Relaxed point defects in N5Mg2Li11 (P63/mmc)

Each is one defect in a periodic cell, named by the atoms that it adds and removes. Nearby atoms may have rearranged, and its site needn't be the most stable one. Unless it was free, the lattice is the bulk crystal's, which may come from another functional.

N in place of one Mg atom (Li198Mg35N91, charge +1), loosely relaxed in r2SCAN:
324
Lattice="10.5628 0 0 5.2814 9.1476 0 0 0 30.3915" pbc="T T T"
Li 8.53 1.158 0.365
Li 3.578 4.036 0.52
Li 10.553 4.339 0.5
Li 12.084 6.999 0.495
Li 8.869 7.073 0.546
Li 1.621 0.749 0.641
Li 5.247 1.091 0.558
Li 6.963 4.063 0.556
Li 5.452 7.343 0.632
N 10.188 1.551 1.42
N 7.269 7.992 1.383
N 14.267 8.65 1.427
N 3.519 2.007 1.54
N 6.966 2.07 1.456
N 8.876 5.016 1.515
N 5.3 5.094 1.536
N 12.326 5.083 1.512
N 10.645 8.092 1.516
N 10.049 0.262 1.78
Mg 6.98 0.087 2.091
Mg 8.692 3.043 2.087
Mg 5.265 3.059 2.143
Mg 7.114 6.091 2.118
Mg 8.836 9.081 2.113
Mg 1.902 3.083 2.191
Mg 3.563 5.983 2.174
Mg 10.557 6.098 2.213
Li 6.178 8.614 2.827
Li 10.482 1.684 3.438
Li 14.325 8.358 3.449
Li 3.58 1.943 3.542
Li 7.068 2.01 3.52
Li 8.834 4.984 3.541
Li 5.372 5.081 3.539
Li 12.314 5.102 3.54
Li 10.652 8.148 3.543
Li 8.581 7.237 4.097
N 7.112 0.021 4.322
N 8.82 2.97 4.318
N 1.795 3.011 4.371
Li 10.568 3.94 4.397
N 3.568 6.092 4.366
N 10.587 6.08 4.437
Li 12.421 7.168 4.411
N 3.63 0.033 4.493
Li 1.839 0.946 4.474
Li 5.349 0.984 4.484
N 5.322 3.023 4.477
Li 3.564 4.036 4.456
Li 7.096 4.012 4.47
N 7.067 5.979 4.487
Li 5.375 7.073 4.482
Li 8.782 1.021 4.622
N 5.299 9.136 4.672
Li 7.063 8.12 5.397
Li 10.649 1.907 5.594
Li 3.617 1.972 5.606
Li 7.012 2.05 5.621
Li 5.39 5.017 5.605
Li 12.286 5.092 5.583
Li 8.827 5.354 5.562
Li 10.337 7.97 5.57
Li 14.235 8.114 5.601
Li 8.879 3.161 6.418
Li 12.265 9.027 6.424
Li 1.806 3.028 6.508
Li 3.56 6.06 6.503
Li 5.284 3.041 6.586
Li 10.62 6.057 6.591
Li 7.043 6.151 6.553
Li 5.402 9.078 6.635
Li 8.754 9.121 6.556
Li 8.816 1.009 7.511
Li 5.296 0.983 7.603
N 3.536 2.024 7.607
N 7.046 2.026 7.587
N 10.588 2.032 7.612
Li 10.597 4.049 7.634
Li 3.541 4.055 7.639
Li 7.078 4.071 7.597
N 5.294 5.067 7.606
N 8.842 5.078 7.58
N 12.349 5.062 7.576
Li 8.822 7.104 7.639
Li 12.355 7.092 7.63
N 7.07 8.111 7.606
N 10.583 8.092 7.584
N 14.094 8.103 7.612
Li 1.781 1.011 7.66
Li 5.298 7.1 7.658
Li 7.098 0.009 8.637
Li 8.815 2.988 8.633
Li 1.778 3.038 8.695
Li 5.312 3.031 8.729
Li 3.535 6.086 8.693
Li 7.071 6.083 8.722
Li 10.557 6.102 8.733
Li 8.824 9.124 8.725
Li 10.508 0.031 8.757
Li 3.528 2.023 9.647
Li 7.078 2.006 9.637
Li 8.825 5.002 9.629
Li 5.289 5.078 9.647
Li 12.339 5.068 9.641
Li 7.029 8.131 9.636
Li 10.637 8.148 9.632
Li 10.572 2.077 9.652
Li 14.052 8.096 9.653
N 8.813 3.04 10.728
N 12.333 9.138 10.73
Li 1.763 1.008 10.805
Li 5.291 1.01 10.799
Li 8.811 1.004 10.792
N 1.768 3.045 10.751
N 5.289 3.042 10.768
Li 3.528 4.055 10.806
Li 7.046 4.05 10.796
Li 10.57 4.061 10.826
N 3.526 6.089 10.751
N 7.046 6.087 10.758
N 10.574 6.089 10.763
Li 5.283 7.106 10.808
Li 8.81 7.102 10.759
Li 12.325 7.101 10.823
N 5.288 9.14 10.78
N 8.812 9.145 10.76
Li 3.53 2.024 11.73
Li 7.045 2.028 11.723
Li 10.565 2.014 11.73
Li 5.291 5.072 11.729
Li 8.797 5.096 11.721
Li 12.334 5.074 11.728
Li 7.058 8.12 11.726
Li 10.546 8.123 11.722
Li 14.096 8.134 11.73
Mg 1.764 3.043 13.149
Mg 5.285 3.044 13.145
Mg 8.805 3.047 13.146
Mg 3.526 6.093 13.149
Mg 10.566 6.093 13.143
Mg 5.289 9.14 13.145
Mg 12.324 9.141 13.147
Mg 7.044 6.094 13.15
Mg 8.804 9.143 13.15
N 3.524 2.029 13.709
N 7.046 2.028 13.703
N 10.565 2.03 13.706
N 5.285 5.078 13.709
N 8.805 5.078 13.705
N 12.327 5.078 13.706
N 7.047 8.126 13.71
N 10.566 8.127 13.705
N 14.086 8.127 13.706
Li 1.766 1.016 14.642
Li 5.285 1.018 14.64
Li 8.81 1.015 14.635
Li 3.528 4.064 14.64
Li 7.045 4.066 14.639
Li 10.569 4.068 14.639
Li 5.287 7.116 14.642
Li 8.809 7.114 14.639
Li 12.327 7.113 14.639
Li 3.522 2.032 15.764
Li 7.046 2.031 15.76
Li 10.564 2.033 15.762
Li 5.283 5.082 15.764
Li 8.804 5.081 15.762
Li 12.326 5.081 15.763
Li 7.045 8.129 15.763
Li 10.565 8.131 15.762
Li 14.084 8.13 15.762
N 1.764 1.02 16.696
N 5.285 1.019 16.694
N 8.806 1.02 16.693
N 3.524 4.069 16.696
N 7.046 4.069 16.694
N 10.567 4.069 16.695
N 5.285 7.118 16.696
N 8.806 7.118 16.694
N 12.327 7.118 16.695
Mg 0.004 0.004 17.252
Mg 3.526 0.004 17.254
Mg 7.046 0.004 17.254
Mg 1.764 3.053 17.255
Mg 5.286 3.053 17.254
Mg 8.807 3.053 17.254
Mg 3.525 6.103 17.255
Mg 7.047 6.102 17.254
Mg 10.567 6.103 17.253
Li 1.764 1.018 18.674
Li 5.284 1.019 18.673
Li 8.807 1.02 18.671
Li 3.525 4.07 18.674
Li 7.048 4.072 18.673
Li 10.564 4.073 18.674
Li 5.287 7.122 18.674
Li 8.806 7.118 18.674
Li 12.325 7.12 18.674
N 3.523 0.006 19.646
N 7.044 0.006 19.643
N 10.564 0.006 19.644
Li 3.524 2.041 19.6
Li 7.046 2.041 19.597
Li 10.567 2.041 19.598
N 5.283 3.055 19.648
N 8.804 3.054 19.644
Li 5.285 5.09 19.599
Li 8.807 5.089 19.606
Li 12.327 5.09 19.601
N 7.043 6.103 19.646
N 10.565 6.104 19.647
N 14.085 6.104 19.65
Li 7.046 8.139 19.604
Li 10.567 8.139 19.604
Li 14.088 8.139 19.6
N 12.325 3.055 19.65
Li 1.758 1.03 20.759
Li 5.28 1.029 20.757
Li 8.8 1.026 20.754
Li 3.518 4.074 20.757
Li 7.034 4.069 20.758
Li 10.568 4.068 20.76
Li 5.276 7.118 20.759
Li 8.801 7.124 20.76
Li 12.326 7.118 20.76
Li 3.521 0.013 21.696
Li 7.04 0.007 21.691
Li 10.559 0.007 21.692
Li 1.766 3.057 21.707
Li 5.272 3.058 21.701
Li 8.8 3.057 21.693
Li 7.039 6.1 21.695
Li 10.563 6.102 21.697
Li 14.083 6.099 21.705
N 1.755 1.023 22.805
N 5.278 1.023 22.802
N 8.797 1.025 22.798
Li 3.513 2.038 22.795
Li 7.034 2.038 22.776
Li 10.555 2.039 22.782
N 3.517 4.073 22.804
N 7.039 4.073 22.803
N 10.559 4.074 22.808
Li 5.273 5.087 22.791
Li 8.796 5.088 22.784
Li 12.318 5.086 22.789
N 5.277 7.123 22.805
N 8.798 7.123 22.806
N 12.319 7.122 22.807
Li 7.034 8.136 22.777
Li 10.554 8.135 22.781
Li 14.075 8.137 22.781
Li 3.508 0.001 23.871
Li 7.026 0.013 23.865
Li 10.557 0.008 23.866
Li 5.286 3.053 23.877
Li 8.787 3.059 23.868
Li 12.3 3.058 23.888
Li 7.033 6.115 23.869
Li 10.559 6.108 23.873
Li 14.07 6.12 23.884
Li 1.75 1.009 24.817
Li 5.263 1.013 24.816
Li 8.791 1.023 24.802
Li 3.527 4.07 24.809
Li 7.042 4.093 24.817
Li 10.528 4.084 24.823
Li 5.284 7.135 24.817
Li 8.8 7.117 24.817
Li 12.301 7.144 24.822
Li 12.307 5.099 25.947
N 3.504 0.021 25.964
N 7.023 0.013 25.957
N 10.554 0.008 25.96
Li 7.032 2.046 25.955
Li 10.548 2.05 25.961
Li 3.499 2.052 25.96
N 5.254 3.068 25.963
N 8.785 3.064 25.959
N 12.302 3.061 25.98
Li 5.259 5.101 25.962
Li 8.781 5.089 25.995
N 7.019 6.108 25.965
N 10.55 6.108 25.971
N 14.066 6.115 25.977
Li 7.04 8.14 25.979
Li 14.069 8.145 25.965
Li 10.551 8.157 25.989
Li 1.73 1.034 26.902
Li 8.797 1.022 26.879
Li 5.26 1.084 26.901
Li 3.471 4.091 26.895
Li 6.973 4.056 26.902
Li 10.565 4.08 26.913
Li 5.26 7.136 26.901
Li 8.813 7.113 26.898
Li 12.309 7.111 26.91
Mg 0.004 0 28.303
Mg 3.505 0.019 28.27
Mg 7.008 0.031 28.275
Mg 5.199 3.099 28.334
Mg 8.762 3.065 28.273
Mg 12.307 3.05 28.309
Mg 7.023 6.107 28.274
Mg 10.558 6.105 28.336
Mg 14.078 6.113 28.298
N 8.776 1.032 28.835
N 1.728 1.023 28.921
N 5.245 1.044 28.893
N 3.472 4.097 28.899
N 7.003 4.084 28.893
N 10.541 4.055 28.921
N 5.261 7.14 28.918
N 8.807 7.116 28.863
N 12.326 7.139 28.916
Li 10.503 2.026 29.726
Li 6.897 2.115 29.733
Li 14.056 8.166 29.723
Li 12.404 5.037 29.787
Li 8.717 5.057 29.802
Li 7.164 8.061 29.756
Li 10.53 8.217 29.802
Li 3.391 1.956 29.878
Li 5.278 5.22 29.868

N in place of one Mg atom (Li198Mg35N91, charge -1, atomic moments summing to 1.4 μB), loosely relaxed in r2SCAN:
324
Lattice="10.5628 0 0 5.2814 9.1476 0 0 0 30.3915" pbc="T T T"
Li 8.948 7.073 0.541
Li 1.521 1.067 0.641
Li 5.358 1.081 0.576
Li 7.033 3.986 0.598
Li 3.541 4.148 0.612
Li 10.508 4.1 0.598
Li 12.29 7.12 0.625
Li 4.995 7.236 0.563
Li 9.269 0.763 0.755
N 10.564 2.205 1.394
N 7.457 8.003 1.414
N 13.914 8.061 1.361
N 5.235 5.12 1.542
N 8.796 5.068 1.508
N 12.298 5.119 1.548
N 10.597 8.124 1.514
N 3.483 2.054 1.554
N 6.988 2.066 1.584
N 6.263 8.425 1.654
Mg 3.717 0.081 2.142
Mg 8.815 3.005 2.115
Mg 12.296 3.127 2.077
Mg 7.035 5.981 2.119
Mg 10.541 6.1 2.138
Mg 12.375 9.147 2.131
Mg 5.225 3.077 2.156
Mg 14.01 6.166 2.191
Li 15.185 8.5 2.677
Li 10.896 1.303 3.023
Li 3.376 1.985 3.544
Li 8.759 5.025 3.523
Li 5.287 5.131 3.545
Li 10.627 8.132 3.526
Li 6.952 8.253 3.517
Li 6.956 2.122 3.557
Li 12.235 5.124 3.556
Li 8.779 1.011 4.198
Li 10.555 3.831 4.227
Li 3.491 4.062 4.232
Li 8.775 7.12 4.315
Li 12.438 7.181 4.31
N 3.5 -0.001 4.391
N 7.017 6.14 4.366
N 10.555 6.094 4.413
N 6.958 0.058 4.52
Li 5.232 1.065 4.472
N 1.809 3.035 4.484
N 5.227 3.098 4.489
N 8.705 3.064 4.504
Li 6.992 4.092 4.548
N 3.507 6.018 4.503
Li 5.219 7.092 4.49
N 5.312 9.141 4.573
Li 1.773 1.037 4.703
Li 14.103 8.262 5.194
Li 10.384 1.969 5.384
Li 7.164 1.868 5.605
Li 3.579 2.299 5.618
Li 12.407 4.944 5.569
Li 4.994 5.014 5.621
Li 9.013 5.095 5.565
Li 7.018 8.02 5.59
Li 10.526 8.139 5.56
Li 6.996 5.891 6.436
Li 3.468 0.133 6.462
Li 12.146 2.914 6.511
Li 5.494 3.048 6.539
Li 8.749 3.136 6.537
Li 10.773 6.132 6.488
Li 13.912 6.348 6.491
Li 12.334 8.945 6.533
Li 5.303 9.131 6.549
Li 8.806 1.004 7.445
Li 3.507 4.076 7.434
Li 8.801 7.103 7.396
Li 5.307 0.997 7.582
N 3.506 2.021 7.616
N 10.546 2.019 7.612
Li 10.55 4.076 7.615
N 5.301 5.033 7.626
N 8.788 5.083 7.603
N 12.319 5.089 7.622
Li 5.285 7.085 7.566
N 7.049 8.123 7.613
N 10.557 8.099 7.604
N 14.064 8.127 7.633
Li 1.742 0.996 7.686
N 7.066 2.032 7.652
Li 7.069 4.053 7.742
Li 12.31 7.115 7.796
Li 7.127 6.265 8.646
Li 8.89 8.973 8.646
Li 7.141 0.192 8.717
Li 8.906 2.851 8.71
Li 5.071 3.027 8.692
Li 12.413 3.209 8.68
Li 3.64 5.924 8.678
Li 10.345 6.093 8.676
Li 15.65 9.102 8.711
Li 3.351 1.833 9.622
Li 10.797 1.959 9.619
Li 6.963 2.267 9.647
Li 8.634 4.912 9.626
Li 5.526 5.014 9.629
Li 12.245 5.287 9.627
Li 13.925 7.948 9.636
Li 10.75 8.094 9.626
Li 6.987 8.326 9.627
Li 3.513 4.058 10.642
Li 5.272 1.015 10.741
Li 8.795 1.007 10.662
Li 10.553 4.054 10.726
Li 5.275 7.102 10.731
Li 8.794 7.104 10.653
N 0.013 0.004 10.785
N 1.76 3.016 10.774
N 5.294 3.062 10.788
N 8.772 3.053 10.79
N 7.044 6.07 10.771
N 10.571 6.104 10.775
N 14.053 6.102 10.78
N 8.78 9.145 10.766
N 12.318 9.119 10.79
Li 1.754 1.001 11.027
Li 7.035 4.062 11.046
Li 12.306 7.106 11.011
Li 7.072 1.938 11.715
Li 10.466 2.046 11.702
Li 3.57 2.112 11.701
Li 12.354 4.99 11.707
Li 5.172 5.089 11.704
Li 8.859 5.149 11.704
Li 7.068 8.035 11.707
Li 10.467 8.14 11.706
Li 14.132 8.193 11.708
Mg 3.508 0.013 13.122
Mg 5.291 3.046 13.124
Mg 12.307 3.029 13.124
Mg 8.79 3.061 13.125
Mg 7.027 6.077 13.124
Mg 10.572 6.095 13.124
Mg 14.067 6.11 13.125
Mg 5.29 9.144 13.12
Mg 12.308 9.126 13.125
N 3.516 2.035 13.698
N 7.039 2.025 13.708
N 10.552 2.029 13.701
N 5.269 5.079 13.7
N 8.798 5.084 13.701
N 12.32 5.074 13.706
N 7.04 8.124 13.703
N 10.55 8.128 13.702
N 14.08 8.133 13.704
Li 1.755 1.007 14.637
Li 5.287 1.022 14.623
Li 8.792 1.022 14.607
Li 3.51 4.072 14.607
Li 7.038 4.056 14.639
Li 10.568 4.072 14.623
Li 5.285 7.122 14.621
Li 8.792 7.122 14.606
Li 12.318 7.107 14.641
Li 3.517 2.039 15.736
Li 10.548 2.033 15.74
Li 5.267 5.083 15.739
Li 8.799 5.09 15.738
Li 10.546 8.132 15.742
Li 14.081 8.139 15.739
Li 7.04 2.026 15.771
Li 12.32 5.076 15.771
Li 7.039 8.125 15.769
N 1.756 1.014 16.692
N 5.282 1.024 16.691
N 8.792 1.025 16.689
N 3.51 4.074 16.688
N 7.038 4.063 16.693
N 10.564 4.074 16.693
N 5.283 7.123 16.69
N 8.792 7.124 16.69
N 12.318 7.112 16.696
Mg 3.532 0.018 17.247
Mg 10.543 0.014 17.246
Mg 1.757 3.034 17.246
Mg 5.261 3.064 17.246
Mg 8.814 3.067 17.248
Mg 3.533 6.116 17.247
Mg 7.038 6.084 17.246
Mg 10.542 6.113 17.248
Mg 12.32 9.133 17.248
Li 1.747 0.933 18.678
Li 5.358 1.062 18.674
Li 8.729 1.074 18.673
Li 7.028 3.983 18.676
Li 3.444 4.125 18.674
Li 10.643 4.108 18.678
Li 12.313 7.03 18.68
Li 5.359 7.159 18.676
Li 8.72 7.177 18.677
Li 3.519 2.044 19.483
Li 10.56 2.045 19.531
Li 5.279 5.092 19.527
Li 8.801 5.095 19.48
Li 10.559 8.141 19.524
Li 14.081 8.142 19.486
N 3.514 0.012 19.631
N 7.039 0.008 19.632
N 10.553 0.007 19.628
N 5.274 3.055 19.625
N 8.795 3.062 19.633
N 12.322 3.056 19.633
N 7.04 6.106 19.631
N 10.556 6.104 19.636
N 14.078 6.109 19.631
Li 7.04 2.043 19.731
Li 12.321 5.092 19.739
Li 7.038 8.143 19.74
Li 8.934 0.921 20.758
Li 5.11 0.952 20.757
Li 1.78 1.212 20.764
Li 3.658 3.966 20.761
Li 10.383 4.008 20.765
Li 7.066 4.259 20.758
Li 8.942 7.014 20.765
Li 5.107 7.052 20.762
Li 12.335 7.312 20.765
Li 7.018 0.222 21.713
Li 8.62 2.944 21.715
Li 5.465 2.967 21.694
Li 12.302 3.27 21.711
Li 10.747 6.016 21.714
Li 13.903 5.993 21.708
Li 7.019 6.307 21.708
Li 8.634 9.048 21.708
Li 5.454 9.071 21.698
Li 3.507 2.044 22.683
Li 10.551 2.045 22.693
Li 5.269 5.094 22.697
Li 8.793 5.091 22.683
Li 10.554 8.141 22.698
Li 14.072 8.141 22.677
N 1.753 1.011 22.788
N 5.284 1.036 22.777
N 8.779 1.037 22.781
N 3.494 4.089 22.783
N 7.039 4.066 22.779
N 10.572 4.09 22.791
N 5.288 7.141 22.784
N 8.776 7.137 22.792
N 12.319 7.109 22.789
Li 7.029 2.043 22.994
Li 12.315 5.091 22.989
Li 7.03 8.142 22.972
Li 3.673 0.113 23.884
Li 10.379 0.107 23.868
Li 1.75 2.865 23.89
Li 5.094 3.156 23.86
Li 8.974 3.176 23.895
Li 7.049 5.922 23.883
Li 3.675 6.228 23.885
Li 10.363 6.212 23.889
Li 12.327 8.949 23.893
Li 1.732 0.781 24.835
Li 5.464 1.137 24.825
Li 8.61 1.144 24.821
Li 7.03 3.858 24.823
Li 10.762 4.221 24.838
Li 12.291 6.876 24.832
Li 8.604 7.245 24.839
Li 5.479 7.261 24.831
Li 3.325 4.199 24.854
Li 3.483 2.057 25.819
Li 5.261 5.119 25.823
N 0.014 0.001 25.926
N 7.046 0.047 25.937
Li 10.566 2.05 25.881
N 8.772 3.037 25.945
N 5.288 3.053 25.875
Li 8.767 5.076 25.936
N 7.02 6.133 25.949
N 10.574 6.102 25.939
N 14.061 6.108 25.941
Li 14.08 8.148 25.878
Li 10.569 8.188 25.931
N 3.488 0.017 25.952
N 12.311 3.08 25.952
Li 7.037 2.044 26.191
Li 12.358 5.075 26.279
Li 7.032 8.148 26.26
Li 8.904 0.983 26.888
Li 1.756 1.121 26.922
Li 5.127 1.138 26.924
Li 10.496 4.029 26.898
Li 6.884 4.122 26.923
Li 5.179 7.077 26.909
Li 8.896 7.095 26.894
Li 12.336 7.193 26.891
Li 3.715 3.971 26.966
Mg 7.004 0.056 28.237
Mg 8.751 3.066 28.283
Mg 7.05 6.11 28.289
Mg 10.563 6.107 28.341
Mg 3.517 0.004 28.351
Mg 10.556 0.004 28.379
Mg 12.326 3.077 28.357
Mg 14.069 6.099 28.381
Mg 5.319 3.032 28.64
N 1.751 1.012 28.922
N 5.271 0.999 28.917
N 8.798 1.023 28.868
N 3.517 4.073 28.945
N 7.05 4.104 28.917
N 10.541 4.081 28.867
N 5.299 7.119 28.899
N 8.792 7.121 28.873
N 12.301 7.145 28.855
Li 10.48 2.161 29.78
Li 8.75 5.057 29.831
Li 7.057 8.087 29.76
Li 10.626 8.188 29.833
Li 13.865 8.2 29.778
Li 3.397 1.98 29.937
Li 12.294 5.089 29.893
Li 5.341 5.212 29.9
Li 7.327 1.853 30.021

N in place of one Mg atom (Li198Mg35N91, charge -3), relaxed in r2SCAN:
324
Lattice="10.5628 0 0 5.2814 9.1476 0 0 0 30.3915" pbc="T T T"
Li 7.963 1.58 0.062
Li 8.785 6.95 0.54
Li 5.456 1.045 0.598
Li 1.57 1.404 0.563
Li 7.097 3.94 0.584
Li 12.291 7.21 0.61
Li 3.491 4.062 0.661
Li 10.522 4.142 0.686
Li 5.358 7.302 0.718
Li 9.94 0.476 0.895
N 10.538 2.312 1.359
N 13.988 8.081 1.413
N 3.463 2.115 1.495
N 8.813 5.034 1.54
N 7.29 7.681 1.462
N 10.559 8.208 1.482
N 6.455 8.954 1.533
N 6.985 2.073 1.643
N 5.193 5.067 1.608
N 12.266 5.163 1.579
Mg 3.39 0.031 1.768
Mg 5.217 3.053 2.139
Mg 10.503 6.182 2.136
Mg 14.01 6.162 2.15
Mg 8.834 2.997 2.177
Mg 12.251 3.166 2.169
Mg 7.028 5.865 2.171
Mg 12.414 9.142 2.17
Li 15.388 8.386 2.656
Li 11.039 1.119 2.773
Li 6.972 8.277 3.303
Li 10.409 8.421 3.426
Li 3.452 1.846 3.48
Li 6.888 2.06 3.585
Li 8.806 5.003 3.554
Li 5.229 5.079 3.581
Li 12.221 5.159 3.569
Li 8.805 1.015 4.116
Li 3.465 4.009 4.219
Li 10.535 3.924 4.322
Li 8.706 7.115 4.256
Li 12.212 7.162 4.284
N 10.491 6.069 4.45
N 6.944 0.05 4.465
N 1.77 3.026 4.496
N 8.713 3.034 4.534
N 5.19 3.054 4.519
N 7.008 6.007 4.52
N 14.035 6.022 4.501
Li 5.302 7.038 4.546
N 5.293 9.078 4.523
N 8.757 9.138 4.529
Li 1.756 0.989 4.609
Li 5.222 1.058 4.632
Li 6.972 4.024 4.552
Li 14.028 8.139 4.658
Li 10.436 1.917 5.143
Li 10.444 8.021 5.543
Li 7.054 8.088 5.547
Li 7.268 1.88 5.634
Li 3.451 2.237 5.599
Li 5.032 4.951 5.643
Li 12.494 4.999 5.606
Li 8.753 5.139 5.591
Li 14.024 6.499 6.433
Li 12.413 8.883 6.429
Li 3.512 0.119 6.51
Li 5.412 2.912 6.517
Li 12.002 2.974 6.484
Li 8.969 3.107 6.515
Li 6.861 6.013 6.512
Li 10.663 5.959 6.481
Li 15.648 9.01 6.45
Li 3.491 4.06 7.412
Li 8.775 7.084 7.4
Li 8.78 1.008 7.5
Li 5.321 0.937 7.619
Li 1.686 0.961 7.585
N 3.517 1.988 7.648
Li 7.068 4.026 7.621
N 7.037 1.998 7.687
N 10.511 2.028 7.676
N 5.274 5.038 7.672
N 12.291 5.04 7.662
N 8.798 5.063 7.676
Li 5.269 7.09 7.717
Li 12.268 7.061 7.747
N 7.021 8.074 7.667
N 10.528 8.069 7.652
N 14.044 8.116 7.723
Li 10.543 4.069 7.769
Li 3.494 5.909 8.644
Li 7.164 0.036 8.673
Li 10.432 0.066 8.686
Li 8.738 2.881 8.7
Li 1.915 3.046 8.656
Li 5.148 3.11 8.66
Li 7.179 6.121 8.678
Li 10.37 6.188 8.687
Li 8.745 8.968 8.658
Li 3.576 1.825 9.623
Li 6.847 2.049 9.649
Li 10.662 2.131 9.639
Li 5.397 5.141 9.639
Li 12.143 5.088 9.636
Li 6.878 8.143 9.64
Li 10.641 8.241 9.637
Li 8.802 4.901 9.659
Li 14.093 7.94 9.662
Li 8.785 0.991 10.644
Li 3.498 4.043 10.634
Li 8.78 7.096 10.662
Li 1.745 0.998 10.818
N 5.262 3.024 10.814
N 8.789 3.036 10.828
N 12.296 3.036 10.812
N 7.023 6.077 10.817
N 10.541 6.073 10.82
N 14.069 6.082 10.821
Li 12.296 7.09 10.83
N 5.271 9.12 10.824
N 8.794 9.132 10.808
N 12.296 9.132 10.825
Li 5.262 0.997 10.934
Li 7.019 4.038 10.856
Li 10.54 4.046 10.916
Li 5.263 7.087 10.897
Li 7.112 1.983 11.727
Li 10.489 1.964 11.721
Li 3.482 2.105 11.712
Li 5.19 5.017 11.721
Li 12.387 5.04 11.721
Li 8.773 5.147 11.728
Li 7.089 8.096 11.723
Li 10.491 8.06 11.72
Li 14.053 8.189 11.728
Mg 3.507 0.007 13.119
Mg 5.278 3.024 13.12
Mg 12.288 3.027 13.124
Mg 8.791 3.055 13.126
Mg 7.006 6.076 13.121
Mg 10.561 6.074 13.126
Mg 14.069 6.104 13.127
Mg 5.277 9.124 13.124
Mg 12.289 9.123 13.126
N 3.504 2.028 13.711
N 7.032 2.017 13.719
N 10.542 2.017 13.717
N 5.259 5.065 13.715
N 8.786 5.078 13.717
N 12.313 5.067 13.721
N 7.033 8.117 13.718
N 10.54 8.115 13.716
N 14.067 8.126 13.72
Li 1.749 1.001 14.628
Li 5.28 1.015 14.633
Li 8.782 1.016 14.607
Li 3.502 4.064 14.605
Li 7.031 4.052 14.629
Li 10.562 4.067 14.637
Li 5.281 7.116 14.635
Li 8.781 7.115 14.604
Li 12.311 7.1 14.634
Li 3.507 2.036 15.737
Li 10.543 2.023 15.74
Li 5.262 5.073 15.739
Li 8.788 5.088 15.74
Li 10.539 8.122 15.741
Li 14.072 8.136 15.741
Li 7.037 2.027 15.771
Li 12.32 5.074 15.772
Li 7.039 8.125 15.771
N 1.754 1.01 16.69
N 5.282 1.023 16.692
N 8.787 1.024 16.69
N 3.505 4.074 16.689
N 7.035 4.059 16.69
N 10.564 4.073 16.694
N 5.282 7.122 16.691
N 8.788 7.123 16.69
N 12.316 7.108 16.695
Mg 10.538 0.015 17.249
Mg 1.753 3.029 17.249
Mg 5.255 3.065 17.25
Mg 7.035 6.079 17.249
Mg 12.316 9.128 17.25
Mg 3.534 0.019 17.252
Mg 8.816 3.068 17.25
Mg 3.535 6.117 17.251
Mg 10.538 6.113 17.252
Li 1.748 0.922 18.673
Li 5.364 1.071 18.672
Li 8.714 1.078 18.671
Li 7.03 3.971 18.669
Li 3.425 4.127 18.671
Li 10.65 4.116 18.676
Li 12.313 7.016 18.68
Li 5.37 7.17 18.671
Li 8.706 7.178 18.673
Li 3.52 2.047 19.471
Li 10.56 2.046 19.503
Li 5.279 5.096 19.493
Li 8.801 5.097 19.467
Li 10.562 8.142 19.496
Li 14.079 8.144 19.466
N 3.516 0.011 19.605
N 7.038 0.011 19.61
N 10.554 0.007 19.6
N 5.276 3.058 19.597
N 8.796 3.061 19.604
N 12.32 3.058 19.602
N 7.038 6.11 19.596
N 10.557 6.105 19.612
N 14.077 6.109 19.606
Li 7.04 2.046 19.743
Li 12.32 5.095 19.757
Li 7.04 8.145 19.751
Li 7.056 4.293 20.744
Li 5.083 7.044 20.748
Li 5.094 0.936 20.75
Li 8.963 0.917 20.752
Li 1.777 1.242 20.753
Li 3.693 3.975 20.752
Li 10.365 3.997 20.759
Li 8.979 7.021 20.757
Li 12.336 7.348 20.768
Li 7.022 0.267 21.718
Li 8.586 2.939 21.705
Li 5.489 2.961 21.678
Li 12.311 3.304 21.694
Li 10.768 6.01 21.713
Li 13.893 5.993 21.71
Li 7.022 6.34 21.684
Li 8.615 9.046 21.707
Li 5.484 9.058 21.694
N 1.755 1.022 22.743
N 5.287 1.049 22.741
N 8.776 1.055 22.747
Li 3.507 2.052 22.66
Li 10.553 2.058 22.671
N 3.494 4.098 22.742
N 7.045 4.078 22.729
Li 5.27 5.111 22.695
Li 8.802 5.097 22.655
N 8.785 7.145 22.75
N 5.286 7.159 22.736
Li 10.561 8.151 22.695
Li 14.076 8.161 22.657
N 10.582 4.103 22.755
N 12.329 7.116 22.77
Li 7.026 2.061 23.031
Li 12.323 5.102 23.015
Li 7.036 8.152 23.003
Li 5.083 3.158 23.822
Li 7.084 5.925 23.837
Li 3.704 0.142 23.88
Li 10.357 0.142 23.864
Li 1.753 2.875 23.858
Li 8.997 3.198 23.882
Li 10.354 6.221 23.886
Li 3.659 6.278 23.884
Li 12.341 8.934 23.898
Li 1.731 0.806 24.811
Li 5.494 1.134 24.845
Li 8.582 1.179 24.817
Li 7.028 3.878 24.84
Li 10.795 4.227 24.838
Li 5.511 7.289 24.811
Li 8.621 7.27 24.837
Li 3.316 4.208 24.875
Li 12.266 6.899 24.865
Li 5.25 5.144 25.681
Li 3.494 2.095 25.752
N 5.288 3.089 25.781
N 7.023 6.162 25.818
N 0.035 0.023 25.877
N 3.485 0.064 25.897
N 7.066 0.065 25.902
Li 10.562 2.055 25.886
N 8.789 3.048 25.894
N 12.313 3.101 25.877
Li 8.764 5.055 25.882
N 10.568 6.105 25.91
N 14.082 6.133 25.918
Li 14.141 8.152 25.882
Li 10.538 8.212 26.02
Li 7.027 2.122 26.22
Li 7.049 8.183 26.222
Li 12.392 5.092 26.301
Li 8.861 0.966 26.856
Li 1.811 1.205 26.88
Li 10.502 4.034 26.884
Li 5.286 7.002 26.93
Li 8.8 6.952 26.908
Li 12.394 7.301 26.906
Li 5.102 1.242 26.958
Li 3.875 3.934 27.027
Li 6.793 4.371 26.996
Mg 8.699 3.082 28.248
Mg 0.043 0.045 28.317
Mg 10.614 6.128 28.307
Mg 8.769 9.125 28.3
Mg 7.008 0.121 28.381
Mg 12.359 3.134 28.392
Mg 14.077 6.116 28.361
Mg 7.062 6.258 28.677
N 1.789 1.085 28.846
N 8.849 1.052 28.794
N 10.548 4.106 28.833
N 5.205 1 28.898
Mg 5.453 3.022 28.87
N 7.09 4.215 28.932
N 8.885 7.136 28.851
N 5.255 7.187 28.924
N 12.337 7.168 28.857
N 3.585 4.097 28.968
Li 10.414 2.237 29.758
Li 8.874 4.982 29.83
Li 14.051 8.136 29.812
Li 10.503 8.158 29.839
Li 3.48 1.953 29.858
Li 12.302 5.159 29.942
Li 5.184 5.254 30.004
Li 6.969 8.451 30.074
